Relaxed structures: GaAs0.875Sb0.125/Al0.4375Ga0.5625As on AlAs0.875Sb0.125(001)

Each layer is strained to the substrate's lattice, and an alloy is one quasirandom cell.

A superlattice of the two layers (Al10As45Ga38Sb3), relaxed in r2SCAN:
96
Lattice="8.1006 0 0 0 8.1006 0 0 0 33.8571" pbc="T T T"
Ga 0.089 4.051 0.669
Ga 3.958 4.052 0.663
Ga 0.004 8.098 0.758
Ga 4.046 8.095 0.753
As 2.028 4.054 2.156
Sb 6.071 4.058 2.15
As 2.029 8.096 2.165
As 6.072 8.096 2.165
Ga 6.065 1.943 3.633
Ga 2.034 2.022 3.563
Ga 2.026 6.078 3.58
Ga 6.075 6.161 3.653
As 0.014 2.01 4.97
As 4.036 2.01 5.015
As 0.014 6.089 5.017
As 4.036 6.09 5.021
Ga 0.013 0.025 6.395
Ga 4.037 0.001 6.431
Ga 0.001 4.025 6.376
Ga 4.051 4.049 6.412
As 2.006 0.02 7.8
As 6.094 0.016 7.803
As 2.007 4.032 7.801
As 6.095 4.031 7.802
Ga 1.943 6.091 9.149
Ga 2.02 2.009 9.229
Ga 6.081 2.024 9.248
Ga 6.167 6.073 9.173
As 0.015 2.011 10.649
As 4.035 2.002 10.65
As 0.02 6.092 10.645
Sb 4.04 6.084 10.656
Ga 0.078 4.048 12.017
Ga 0.005 0.006 12.097
Ga 3.952 3.947 12.104
Ga 4.051 0.086 12.179
As 2.009 0.021 13.544
As 1.996 4.029 13.545
As 6.096 0.026 13.553
Sb 6.087 4.035 13.55
Ga 2.025 6.081 14.934
Ga 1.999 2.02 14.977
Ga 6.074 6.17 15.018
Ga 6.106 1.941 15.062
As 0.024 2.007 16.444
As 4.033 2.006 16.387
As 0.02 6.095 16.386
As 4.031 6.097 16.38
Al 0.004 4.066 17.781
Ga 4.05 4.053 17.767
Al 0.025 8.086 17.819
Ga 4.021 8.099 17.808
As 2.029 4.055 19.18
As 6.073 4.055 19.171
As 2.025 8.099 19.231
As 6.071 8.096 19.179
Al 2.028 2.039 20.595
Ga 6.071 2.027 20.578
Ga 2.032 6.064 20.602
Ga 6.068 6.073 20.584
As 4.053 2.03 21.985
As 8.098 2.028 21.982
As 4.054 6.072 21.995
As 8.096 6.074 21.986
Ga 4.054 0.002 23.386
Al 8.099 0.001 23.38
Ga 4.055 4.05 23.389
Ga 8.097 4.052 23.383
As 2.023 0.002 24.784
As 6.078 0.003 24.784
As 2.025 4.049 24.787
As 6.076 4.047 24.786
Al 2.024 2.025 26.183
Al 6.075 2.026 26.184
Al 2.024 6.076 26.178
Ga 6.073 6.073 26.176
As 4.053 2.031 27.575
As 8.097 2.03 27.58
As 4.052 6.072 27.576
As 8.098 6.072 27.578
Ga 4.062 0 28.971
Ga 4.053 4.052 28.988
Al 8.099 4.053 28.982
Al 8.088 8.099 28.963
As 2.021 0.005 30.334
As 6.078 0.001 30.384
As 6.078 4.05 30.391
As 2.022 4.051 30.384
Ga 2.028 6.106 31.747
Al 2.028 2.001 31.752
Ga 6.073 2.024 31.796
Ga 6.072 6.077 31.792
As 0.022 2.002 33.17
As 4.028 2.001 33.17
As 0.021 6.096 33.168
As 4.028 6.095 33.166
